Relaxed structures from a DFT study of these cases:
- a C vacancy near the interface of SiO2 on the polar faces of 4H-SiC
- a C vacancy with 4 N in place of 4 Si beside it near the interface of SiO2 on the polar faces of 4H-SiC

They can include metastable forms and reference structures, such as a clean host or a free molecule. Learned potentials proposed many of the starting structures, and made any amorphous part.

A periodic cell (C90H8N4O63Si116, charge -1, net moment 1 μB), relaxed in r2SCAN:
281
Lattice="11.0972 0 0 -0.4268 11.089 0 -0.8096 0.6209 25.9901" pbc="T T T"
C 4.041 4.629 0.527
C 3.15 7.622 0.646
C 4.918 1.626 0.662
C 6.136 6.856 0.726
C 8.255 9.025 0.715
C 10.831 0.11 0.78
C 7.941 1.041 0.757
C 1.865 2.378 0.781
C 9.993 3.049 0.805
C 7.011 3.889 0.802
C 0.954 5.299 0.754
C 9.167 6.066 0.836
C 0.164 8.285 0.826
C 5.286 9.809 0.804
C 2.298 10.558 0.778
Si 2.736 5.851 1.2
Si 3.607 2.892 1.253
Si 5.715 5.124 1.326
Si 7.015 10.316 1.292
Si 1.44 0.658 1.405
Si 6.575 2.174 1.373
Si 0.584 3.576 1.41
Si 8.716 4.316 1.414
Si 7.833 7.317 1.377
Si 4.857 8.078 1.362
Si 1.877 8.814 1.368
Si 9.963 9.497 1.398
Si 4.015 11.038 1.384
Si 9.614 1.362 1.517
Si -0.242 6.582 1.466
C 3.596 2.897 3.179
C 5.704 5.104 3.228
C 2.734 5.842 3.155
C 4.859 8.064 3.247
C 7.017 10.304 3.208
C 1.45 0.663 3.283
C 6.57 2.151 3.26
C 0.592 3.605 3.287
C 8.71 4.353 3.286
C -0.238 6.566 3.318
C 7.853 7.311 3.262
C 1.888 8.799 3.256
C 9.98 9.516 3.279
C 4.014 11.033 3.262
C 9.581 1.382 3.352
Si 2.315 4.126 3.849
Si 6.157 0.422 3.873
Si 3.165 1.183 3.885
Si 8.277 2.627 3.917
Si 5.277 3.381 3.88
Si 10.416 4.839 3.925
Si 7.411 5.585 3.894
Si 4.431 6.333 3.873
Si 1.481 7.068 3.892
Si 9.562 7.799 3.917
Si 6.572 8.567 3.869
Si 3.589 9.302 3.895
Si 0.602 10.02 3.908
Si 8.706 10.745 3.926
Si 0.19 1.888 3.953
C 2.311 4.129 5.744
C 6.166 0.406 5.753
C 3.17 1.185 5.787
C 0.184 1.885 5.825
C 8.271 2.62 5.797
C 5.268 3.368 5.789
C 10.4 4.844 5.801
C 7.407 5.58 5.791
C 4.442 6.332 5.789
C 1.482 7.071 5.792
C 9.563 7.8 5.793
C 6.573 8.562 5.77
C 3.597 9.303 5.787
C 0.608 10.019 5.795
C 8.704 10.746 5.807
Si 1.48 0.653 6.44
Si 9.56 1.385 6.424
Si 6.551 2.12 6.385
Si 3.559 2.905 6.449
Si 0.61 3.629 6.41
Si 8.686 4.342 6.423
Si 5.702 5.078 6.438
Si 2.746 5.829 6.443
Si -0.237 6.572 6.406
Si 7.843 7.317 6.396
Si 4.871 8.068 6.423
Si 1.902 8.804 6.438
Si 9.997 9.524 6.428
Si 6.998 10.273 6.441
Si 4.038 11.04 6.388
N 3.431 2.994 8.208
C 1.527 0.663 8.312
C 9.558 1.379 8.292
C 6.443 2.002 8.277
C 0.608 3.637 8.261
C 8.653 4.301 8.316
C 2.757 5.817 8.345
C -0.233 6.58 8.273
C 7.834 7.311 8.263
C 4.879 8.069 8.319
C 1.944 8.835 8.328
C 10.005 9.531 8.301
C 4.153 11.157 8.274
C 5.675 5.018 8.358
C 7.006 10.269 8.352
C 5.34 1.195 8.867
Si 10.031 3.094 8.885
Si 6.917 3.726 8.93
Si 1.034 5.337 8.943
Si 9.131 6.1 8.855
Si 6.139 6.795 8.938
Si 0.203 8.315 8.928
Si 8.284 9.038 8.933
Si -0.64 11.264 8.937
Si 7.848 0.916 8.993
Si 1.897 2.416 8.957
Si 3.953 4.463 9.027
Si 3.183 7.547 8.964
Si 5.285 9.814 9.018
Si 2.449 10.591 8.996
C 1.776 2.385 10.727
C 10.018 3.116 10.729
C 9.128 6.129 10.695
N 7.002 3.678 10.796
C 1.035 5.343 10.838
C 6.174 6.778 10.807
C 0.172 8.303 10.806
C 8.218 9.099 10.816
C -0.646 11.249 10.805
C 7.803 1.1 10.913
C 3.188 7.517 10.853
C 2.528 10.495 10.909
C 4.041 4.47 11.013
C 5.122 9.841 10.956
Si 8.748 4.355 11.134
Si 1.562 0.735 11.373
Si 0.647 3.59 11.433
Si -0.259 6.561 11.417
Si 7.855 7.324 11.419
Si 1.91 8.781 11.438
Si 9.985 9.56 11.408
Si 9.628 1.445 11.479
Si 5.742 5.035 11.47
Si 2.757 5.789 11.501
Si 4.879 8.023 11.511
Si 6.918 10.374 11.475
C 7.003 2.243 11.567
N 3.94 10.636 11.591
N 4.288 3.271 11.96
C 8.723 4.383 12.842
C 6.685 2.221 13.07
C 4.006 10.946 13.114
C 1.466 0.69 13.215
C 5.876 5.164 13.285
C -0.285 6.553 13.313
C 7.911 7.312 13.305
C 1.872 8.796 13.298
C 10.011 9.582 13.271
C 7.02 10.312 13.336
C 9.607 1.481 13.441
C 3.562 3.008 13.376
C 0.56 3.646 13.395
C 2.778 5.879 13.39
C 4.921 8.058 13.436
Si 3.177 1.194 13.738
Si 5.335 3.435 13.661
Si 6.144 0.496 13.754
Si 10.208 4.808 13.849
Si 7.65 5.485 13.838
Si 8.366 2.907 13.872
Si 4.56 6.3 13.94
Si 1.419 7.086 13.92
Si 9.606 7.844 13.853
Si 0.628 10.07 13.851
Si 8.734 10.816 13.926
Si 0.261 1.9 13.975
Si 2.244 4.206 14.023
Si 6.66 8.558 13.979
Si 3.552 9.229 14.006
C 8.743 4.44 15.159
O 5.968 0.617 15.381
O 3.057 1.011 15.406
O 5.619 3.545 15.391
H 1.244 7.171 15.368
O 9.559 7.979 15.485
O 0.713 10.233 15.498
O 0.522 1.682 15.637
O 1.95 4.461 15.649
O 4.801 6.094 15.555
O 7.011 8.604 15.612
O 3.339 8.945 15.639
O 8.742 10.567 15.561
Si 1.655 0.564 16.126
Si 8.518 9.054 16.122
H 8.738 4.468 16.244
Si 5.237 4.751 16.382
Si 6.176 0.809 16.971
H 10.428 1.696 17.055
Si 2.465 5.072 17.058
O 2.535 6.688 17.075
Si 3.093 8.212 17.079
O 7.446 1.781 17.232
O 3.924 4.403 17.288
O 6.313 5.149 17.535
O 6.015 10.432 17.647
O 4.875 1.506 17.667
O 8.838 9.015 17.684
O 1.37 11.496 17.737
O 4.542 8.187 17.779
O 10.01 1.5 17.907
O 2.057 9.031 18.028
Si 8.597 2.131 18.316
O 1.581 4.585 18.331
O 8.735 3.753 18.48
Si 5.621 9.113 18.516
O 8.98 6.486 18.635
Si 8.443 8.004 18.875
O 6.831 8.114 18.916
Si 1.526 10.312 18.865
Si 4.564 2.224 19.092
Si 5.888 5.027 19.125
O 2.999 2.578 19.3
O 5.482 3.493 19.405
Si 8.701 5.079 19.414
H 4.836 5.956 19.527
O 0.109 10.075 19.616
O 8.149 1.435 19.719
Si 1.904 3.699 19.654
O 5.002 9.619 19.911
O 7.215 5.265 20.03
O 2.582 10.618 20.083
O 5.007 1.17 20.226
O 0.523 3.015 20.168
O 9.101 8.578 20.224
O 9.773 4.871 20.606
Si 4.123 10.767 20.599
Si -0.972 9.705 20.764
O 2.436 4.633 20.904
Si 8.659 1.158 21.224
Si -0.537 3.608 21.254
O 9.251 10.98 21.261
O 9.509 2.468 21.685
O 1.049 6.691 21.766
O -0.213 9.03 22.036
O 7.349 0.928 22.181
Si 1.634 5.233 22.185
O 4.532 10.669 22.17
O 0.373 4.218 22.475
Si 0.191 7.649 22.752
Si 5.619 11.519 23.04
O 9.961 6.814 23.221
O 2.5 5.478 23.535
O 5.198 1.55 23.819
O 1.133 7.932 24.046
O 8.824 4.472 24.123
O 9.737 2.034 24.329
O 4.12 3.696 24.252
O 5.052 5.993 24.33
O 3.921 8.19 24.291
O 6.657 8.241 24.307
O 6.154 10.649 24.283
O 2.608 1.589 24.388
O 2.375 10.125 24.358
O 8.696 10.373 24.352
O -0.016 11.248 24.351
Si 9.585 5.891 24.491
Si 3.659 5.166 24.631
Si 4.073 2.194 24.762
Si 5.299 7.511 24.848
Si 2.425 8.567 24.786
Si 7.298 9.671 24.849
Si 1.482 11.326 24.927
Si 9.614 11.63 24.905
Si 8.779 3.128 25.066
O 7.42 2.15 25.346
O -0.102 5.675 25.308
O 8.542 6.773 25.377
H 0.969 3.011 25.676
H 6.229 4.5 25.697
H -0.664 8.855 25.721
H 4.444 10.438 25.701

A periodic cell (C90H8N4O63Si116, charge -1, net moment 1 μB), relaxed in r2SCAN:
281
Lattice="11.0972 0 0 -0.4268 11.089 0 -0.8096 0.6209 25.9901" pbc="T T T"
C 4.046 4.643 0.513
C 4.922 1.639 0.648
C 3.155 7.637 0.633
C 7.944 1.05 0.746
C 0.957 5.309 0.74
C 6.142 6.871 0.711
C 8.261 9.036 0.707
C 10.835 0.122 0.769
C 1.868 2.391 0.764
C 9.995 3.06 0.79
C 7.016 3.9 0.787
C 9.169 6.076 0.824
C 0.169 8.298 0.813
C 5.29 9.823 0.79
C 2.302 10.572 0.763
Si 3.61 2.905 1.236
Si 2.74 5.865 1.182
Si 5.722 5.138 1.31
Si 4.862 8.094 1.348
Si 7.019 10.329 1.284
Si 1.444 0.671 1.391
Si 6.581 2.185 1.361
Si 0.586 3.587 1.394
Si 8.72 4.327 1.403
Si -0.24 6.594 1.45
Si 7.838 7.33 1.365
Si 1.882 8.83 1.355
Si 9.969 9.509 1.389
Si 4.019 11.051 1.372
Si 9.617 1.374 1.506
C 2.737 5.861 3.134
C 6.576 2.163 3.245
C 3.6 2.913 3.158
C 5.711 5.121 3.209
C 7.86 7.326 3.248
C 4.864 8.082 3.23
C 1.893 8.82 3.241
C 7.023 10.318 3.198
C 4.019 11.048 3.248
C 1.453 0.68 3.269
C 9.586 1.396 3.34
C 0.594 3.618 3.269
C 8.716 4.364 3.274
C -0.237 6.581 3.302
C 9.987 9.531 3.27
Si 2.317 4.144 3.82
Si 6.161 0.436 3.867
Si 3.17 1.198 3.867
Si 0.193 1.902 3.942
Si 8.282 2.639 3.909
Si 5.284 3.396 3.855
Si 10.421 4.853 3.91
Si 7.421 5.599 3.875
Si 4.437 6.353 3.85
Si 1.482 7.09 3.868
Si 9.567 7.815 3.905
Si 6.576 8.58 3.858
Si 3.596 9.319 3.886
Si 0.609 10.039 3.899
Si 8.712 10.76 3.917
C 6.171 0.419 5.745
C 2.311 4.153 5.711
C 3.175 1.205 5.766
C 0.185 1.9 5.817
C 8.277 2.631 5.788
C 5.277 3.385 5.755
C 10.408 4.86 5.79
C 7.423 5.594 5.769
C 4.449 6.355 5.762
C 1.478 7.102 5.762
C 9.569 7.818 5.784
C 6.58 8.572 5.753
C 3.605 9.323 5.777
C 0.618 10.045 5.792
C 8.714 10.76 5.794
Si 1.489 0.68 6.431
Si 9.559 1.392 6.433
Si 6.554 2.133 6.384
Si 3.569 2.928 6.393
Si 0.616 3.644 6.385
Si 8.694 4.349 6.408
Si 5.716 5.097 6.392
Si 2.741 5.864 6.388
Si -0.231 6.592 6.387
Si 7.849 7.332 6.384
Si 4.881 8.089 6.425
Si 1.914 8.829 6.425
Si 10.005 9.544 6.421
Si 7.01 10.28 6.429
Si 4.042 11.06 6.394
N 3.436 3.054 8.144
C 6.48 2.023 8.248
C 1.539 0.7 8.328
C 9.559 1.369 8.301
C 0.614 3.645 8.253
C 8.669 4.305 8.309
C 5.702 5.045 8.301
C 2.74 5.87 8.275
C -0.227 6.595 8.258
C 7.849 7.312 8.255
C 4.903 8.087 8.318
C 1.954 8.86 8.32
C 10.029 9.545 8.3
C 7.045 10.249 8.313
C 4.144 11.144 8.256
Si 9.139 6.099 8.838
C 5.542 1.026 8.95
Si 1.947 2.459 8.872
Si 10.034 3.076 8.86
Si 6.92 3.713 8.877
Si 3.964 4.566 8.861
Si 1.038 5.359 8.909
Si 6.139 6.806 8.907
Si 3.207 7.58 8.935
Si 0.222 8.329 8.915
Si 8.3 9.04 8.912
Si -0.631 11.287 8.925
Si 7.762 0.896 8.996
Si 5.318 9.918 9.021
Si 2.485 10.61 8.979
C 10.094 3.088 10.717
C 9.139 6.109 10.682
C 2.1 2.543 10.783
N 7.013 3.647 10.768
C 3.921 4.392 10.771
C 1.037 5.354 10.816
C 6.14 6.704 10.792
C 3.192 7.509 10.837
C 0.19 8.305 10.796
C 8.237 9.084 10.803
C -0.56 11.299 10.809
C 7.825 1.086 10.932
C 2.573 10.499 10.92
C 5.144 9.82 10.966
N 3.501 2.988 11.095
Si 8.776 4.327 11.102
Si 1.669 0.732 11.421
Si 5.698 4.925 11.393
Si -0.258 6.566 11.405
Si 7.845 7.286 11.401
Si 1.926 8.777 11.437
Si 10.018 9.567 11.398
Si 9.651 1.432 11.486
Si 0.664 3.634 11.463
Si 2.751 5.781 11.466
Si 4.883 8.001 11.495
Si 6.933 10.354 11.475
C 6.98 2.207 11.569
N 3.97 10.608 11.62
C 8.741 4.328 12.811
C 6.655 2.185 13.087
C 5.811 5.022 13.23
C 4.027 10.896 13.159
C 1.516 0.67 13.258
C -0.28 6.522 13.3
C 7.895 7.254 13.288
C 1.88 8.761 13.299
C 10.015 9.551 13.256
C 7.033 10.268 13.34
C 0.591 3.611 13.402
C 2.787 5.807 13.368
C 4.927 8.002 13.42
C 9.627 1.445 13.451
Si 6.157 0.441 13.765
C 3.591 2.894 13.838
Si 10.217 4.776 13.839
Si 7.629 5.414 13.784
Si 9.6 7.803 13.839
Si 3.221 1.127 13.921
Si 8.377 2.864 13.859
Si 5.333 3.351 13.912
Si 4.553 6.241 13.903
Si 1.436 7.035 13.907
Si 0.626 10.026 13.862
Si 8.741 10.777 13.93
Si 0.287 1.864 13.995
Si 6.658 8.511 13.972
Si 3.564 9.178 14.011
Si 2.284 4.13 14.106
C 8.733 4.402 15.127
O 5.986 0.613 15.39
H 1.274 7.128 15.354
O 3.064 0.681 15.532
O 5.785 3.592 15.531
O 4.827 6.078 15.522
O 9.546 7.937 15.47
O 0.595 10.152 15.515
O 7.006 8.559 15.606
O 3.344 8.885 15.638
O 8.738 10.525 15.563
O 0.564 1.642 15.652
O 1.821 4.546 15.677
Si 8.511 9.011 16.12
Si 1.599 0.442 16.181
H 8.707 4.437 16.212
Si 5.24 4.804 16.45
Si 6.185 0.79 16.984
H 10.46 1.744 17.09
Si 2.419 5.079 17.075
O 2.527 6.689 17.117
Si 3.103 8.198 17.095
O 7.463 1.75 17.237
O 3.885 4.398 17.25
O 6.252 5.259 17.629
O 4.889 1.499 17.674
O 8.826 8.972 17.683
O 6.016 10.412 17.656
O 4.558 8.16 17.781
O 1.266 11.449 17.795
O 10.026 1.529 17.928
O 2.09 9.037 18.05
Si 8.596 2.127 18.327
O 1.567 4.583 18.364
O 8.688 3.751 18.488
Si 5.613 9.1 18.532
O 8.954 6.464 18.655
Si 8.428 7.984 18.893
Si 1.509 10.279 18.911
O 6.82 8.109 18.954
Si 4.563 2.216 19.094
Si 5.867 5.045 19.216
O 2.998 2.568 19.29
O 5.472 3.494 19.402
Si 8.685 5.063 19.442
O 0.098 10.004 19.648
O 8.151 1.421 19.724
Si 1.904 3.683 19.67
H 4.808 5.939 19.679
O 4.967 9.611 19.91
O 7.214 5.25 20.098
O 2.557 10.618 20.125
O 4.998 1.163 20.232
O 0.533 2.987 20.19
O 9.081 8.553 20.247
O 9.781 4.847 20.606
Si 4.107 10.763 20.614
Si -0.992 9.676 20.793
O 2.442 4.614 20.919
Si 8.657 1.146 21.23
Si -0.531 3.59 21.267
O 9.241 10.963 21.269
O 9.511 2.453 21.691
O 1.048 6.683 21.764
O -0.232 9.02 22.069
O 7.345 0.925 22.18
Si 1.635 5.226 22.19
O 4.534 10.663 22.178
O 0.374 4.211 22.485
Si 0.192 7.634 22.759
Si 5.618 11.521 23.043
O 9.959 6.8 23.21
O 2.5 5.483 23.535
O 5.198 1.56 23.806
O 1.14 7.921 24.047
O 8.816 4.473 24.108
O 4.129 3.708 24.239
O 9.739 2.043 24.32
O 5.056 6.007 24.315
O 3.925 8.204 24.278
O 6.663 8.254 24.292
O 2.367 10.13 24.338
O 8.699 10.385 24.341
O 6.154 10.66 24.289
O -0.015 11.261 24.337
O 2.612 1.599 24.372
Si 9.578 5.887 24.483
Si 3.667 5.177 24.623
Si 4.075 2.206 24.751
Si 5.304 7.525 24.835
Si 2.429 8.576 24.776
Si 7.303 9.681 24.844
Si 1.485 11.336 24.913
Si 9.617 11.64 24.896
Si 8.776 3.133 25.055
O 7.42 2.155 25.334
O -0.106 5.676 25.297
O 8.537 6.776 25.364
H 0.97 3.022 25.659
H 6.237 4.511 25.683
H -0.661 8.87 25.708
H 4.45 10.454 25.688

A periodic cell (C90H8N4O63Si116), relaxed in r2SCAN:
281
Lattice="11.0972 0 0 -0.4268 11.089 0 -0.8096 0.6209 25.9901" pbc="T T T"
C 4.046 4.659 0.515
C 3.153 7.653 0.643
C 4.925 1.655 0.654
C 6.143 6.891 0.718
C 8.262 9.056 0.719
C 10.834 0.14 0.782
C 7.947 1.069 0.756
C 1.869 2.408 0.778
C 9.998 3.078 0.809
C 7.021 3.92 0.796
C 0.958 5.327 0.754
C 9.172 6.097 0.838
C 0.168 8.317 0.831
C 5.292 9.842 0.798
C 2.302 10.59 0.777
Si 3.613 2.921 1.24
Si 2.741 5.88 1.189
Si 5.723 5.159 1.309
Si 7.02 10.349 1.29
Si 1.44 0.688 1.4
Si 6.584 2.203 1.361
Si 0.59 3.603 1.409
Si 8.724 4.347 1.414
Si 7.838 7.351 1.373
Si 4.862 8.113 1.351
Si 1.881 8.848 1.365
Si 9.967 9.529 1.401
Si 4.021 11.069 1.375
Si 9.618 1.392 1.52
Si -0.238 6.613 1.465
C 2.739 5.872 3.15
C 6.582 2.182 3.248
C 3.607 2.925 3.17
C 5.714 5.144 3.212
C 4.864 8.104 3.239
C 7.02 10.341 3.212
C 1.447 0.695 3.282
C 0.604 3.631 3.293
C 8.722 4.386 3.291
C -0.233 6.599 3.321
C 7.86 7.35 3.26
C 1.891 8.835 3.259
C 9.984 9.552 3.289
C 4.022 11.066 3.254
C 9.585 1.415 3.36
Si 5.297 3.418 3.848
Si 2.33 4.151 3.84
Si 4.435 6.374 3.849
Si 6.158 0.461 3.873
Si 3.166 1.206 3.861
Si 8.281 2.66 3.917
Si 10.434 4.87 3.924
Si 7.422 5.624 3.88
Si 1.488 7.102 3.884
Si 9.568 7.833 3.917
Si 6.576 8.605 3.865
Si 3.593 9.341 3.888
Si 0.604 10.056 3.913
Si 8.706 10.78 3.933
Si 0.191 1.918 3.96
C 5.302 3.416 5.742
C 6.158 0.456 5.764
C 3.162 1.201 5.755
C 0.176 1.914 5.849
C 8.275 2.659 5.803
C 2.337 4.146 5.756
C 10.437 4.872 5.807
C 7.425 5.626 5.777
C 4.442 6.384 5.759
C 1.49 7.104 5.788
C 9.571 7.837 5.801
C 6.573 8.606 5.772
C 3.596 9.349 5.787
C 0.607 10.061 5.816
C 8.697 10.783 5.822
Si 9.538 1.42 6.444
Si 6.555 2.172 6.397
Si 3.617 2.905 6.379
Si 0.642 3.646 6.42
Si 8.714 4.387 6.399
Si 5.706 5.142 6.386
Si 2.759 5.86 6.415
Si -0.224 6.607 6.401
Si 7.847 7.362 6.393
Si 4.867 8.117 6.408
Si 1.904 8.838 6.43
Si 9.991 9.563 6.436
Si 6.984 10.32 6.447
Si 4.026 11.085 6.393
Si 1.477 0.697 6.453
C 4.504 0.201 8.286
C 9.49 1.423 8.335
C 6.356 2.132 8.305
C 3.771 2.751 8.273
C 0.692 3.628 8.3
C 8.709 4.359 8.273
C 5.691 5.152 8.278
C 2.772 5.812 8.317
C -0.215 6.613 8.274
C 7.837 7.373 8.268
C 4.855 8.158 8.309
C 1.936 8.86 8.326
C 9.987 9.574 8.32
C 1.48 0.701 8.371
C 6.966 10.333 8.367
N 4.874 1.698 8.632
Si 10.045 3.124 8.882
Si 6.934 3.895 8.873
Si 1.052 5.364 8.939
Si 9.141 6.149 8.853
Si 6.129 6.886 8.917
Si 0.195 8.352 8.931
Si 8.259 9.092 8.948
Si -0.26 0.216 8.952
Si 7.732 0.977 9.039
Si 2.019 2.412 8.995
Si 4.04 4.519 8.972
Si 3.185 7.574 8.951
Si 5.235 9.922 9.008
Si 2.413 10.617 9
N 7.043 4.099 10.581
C 10.053 3.143 10.729
C 9.15 6.168 10.696
C 1.036 5.376 10.838
C 6.105 6.829 10.802
C 3.17 7.545 10.844
C 0.17 8.34 10.811
C 8.218 9.106 10.835
C -0.604 11.329 10.828
C 2.071 2.542 10.941
C 3.953 4.446 10.924
C 2.514 10.506 10.932
C 7.848 1.038 11.028
C 5.091 9.869 10.958
Si 8.7 4.399 11.088
Si 1.596 0.724 11.432
Si 5.767 5.029 11.361
Si -0.27 6.598 11.41
Si 7.839 7.322 11.413
Si 1.891 8.79 11.448
Si 9.989 9.592 11.425
Si 9.636 1.488 11.512
Si 0.611 3.663 11.479
Si 2.749 5.824 11.476
Si 4.854 8.056 11.501
Si 6.87 10.335 11.52
N 3.387 3.109 11.583
N 3.905 10.633 11.619
C 6.773 1.442 11.942
C 8.719 4.339 12.808
C 3.966 10.876 13.149
C 6.727 2.104 13.229
C 3.534 2.937 13.152
C 5.838 5.018 13.215
C 1.457 0.671 13.253
C -0.298 6.541 13.304
C 7.882 7.258 13.305
C 1.852 8.764 13.311
C 9.999 9.569 13.288
C 0.548 3.634 13.411
C 2.768 5.847 13.368
C 4.909 8.004 13.432
C 7.006 10.226 13.378
C 9.605 1.459 13.474
Si 5.33 3.311 13.74
Si 6.088 0.359 13.802
Si 3.172 1.128 13.762
Si 10.182 4.808 13.836
Si 7.631 5.423 13.798
Si 8.388 2.895 13.894
Si 4.55 6.232 13.899
Si 1.402 7.053 13.92
Si 9.581 7.816 13.856
Si 0.616 10.039 13.883
Si 0.246 1.882 14.01
Si 2.236 4.181 14.006
Si 6.647 8.493 14.006
Si 3.531 9.159 14.028
Si 8.709 10.778 13.956
C 8.732 4.433 15.141
O 5.914 0.435 15.442
O 3.056 1.05 15.422
O 5.395 3.438 15.396
H 1.24 7.111 15.369
O 4.819 6.027 15.511
O 9.545 7.951 15.486
O 0.731 10.233 15.521
O 1.997 4.418 15.635
O 6.993 8.532 15.637
O 8.719 10.524 15.587
O 0.524 1.678 15.662
O 3.325 8.894 15.655
Si 8.493 9.007 16.145
Si 1.661 0.565 16.158
H 8.727 4.477 16.226
Si 5.181 4.71 16.396
Si 6.16 0.709 17.015
H 10.413 1.653 17.068
Si 2.432 5.043 17.074
O 2.504 6.656 17.077
Si 3.082 8.175 17.106
O 7.416 1.719 17.219
O 3.898 4.407 17.334
O 6.314 5.042 17.498
O 4.855 1.422 17.687
O 8.81 8.962 17.703
O 6.03 10.361 17.733
O 4.537 8.126 17.793
O 1.387 11.481 17.758
O 9.979 1.423 17.901
O 2.055 9.01 18.042
Si 8.574 2.081 18.303
O 1.539 4.522 18.319
O 8.74 3.705 18.431
O 8.98 6.435 18.62
Si 5.607 9.034 18.574
Si 8.436 7.944 18.897
Si 1.518 10.286 18.887
O 6.821 8.037 18.962
Si 4.558 2.154 19.109
Si 5.901 4.946 19.107
O 3.002 2.547 19.304
O 5.495 3.415 19.39
Si 8.715 5.019 19.387
H 4.856 5.889 19.492
O 0.085 10.053 19.599
O 8.122 1.419 19.716
Si 1.894 3.656 19.658
O 7.228 5.191 20.002
O 4.954 9.528 19.956
O 2.559 10.579 20.116
O 4.999 1.102 20.241
O 0.53 2.951 20.18
O 9.113 8.518 20.235
O 9.786 4.813 20.575
Si 4.103 10.706 20.635
Si -0.984 9.676 20.76
O 2.419 4.621 20.883
Si 8.64 1.13 21.218
O 9.218 10.94 21.237
Si -0.534 3.562 21.256
O 9.506 2.428 21.685
O 1.043 6.681 21.759
O -0.202 9.032 22.031
O 7.333 0.907 22.174
Si 1.626 5.221 22.174
O 4.525 10.633 22.201
O 0.37 4.199 22.467
Si 0.201 7.65 22.748
Si 5.608 11.514 23.047
O 9.966 6.827 23.22
O 2.501 5.468 23.517
O 5.187 1.56 23.8
O 1.15 7.939 24.037
O 8.819 4.499 24.127
O 9.744 2.067 24.333
O 4.152 3.722 24.251
O 5.051 6.028 24.319
O 3.927 8.228 24.289
O 6.667 8.27 24.302
O 6.153 10.677 24.308
O 2.607 1.623 24.387
O 2.368 10.152 24.354
O 8.699 10.405 24.352
O -0.016 11.278 24.35
Si 9.584 5.915 24.494
Si 3.666 5.188 24.616
Si 4.079 2.219 24.752
Si 5.305 7.545 24.839
Si 2.428 8.595 24.78
Si 7.305 9.698 24.852
Si 1.483 11.358 24.923
Si 9.615 11.661 24.905
Si 8.781 3.156 25.067
O 7.425 2.175 25.345
O -0.103 5.696 25.312
O 8.547 6.805 25.38
H 0.968 3.04 25.673
H 6.245 4.532 25.692
H -0.664 8.889 25.725
H 4.454 10.472 25.695
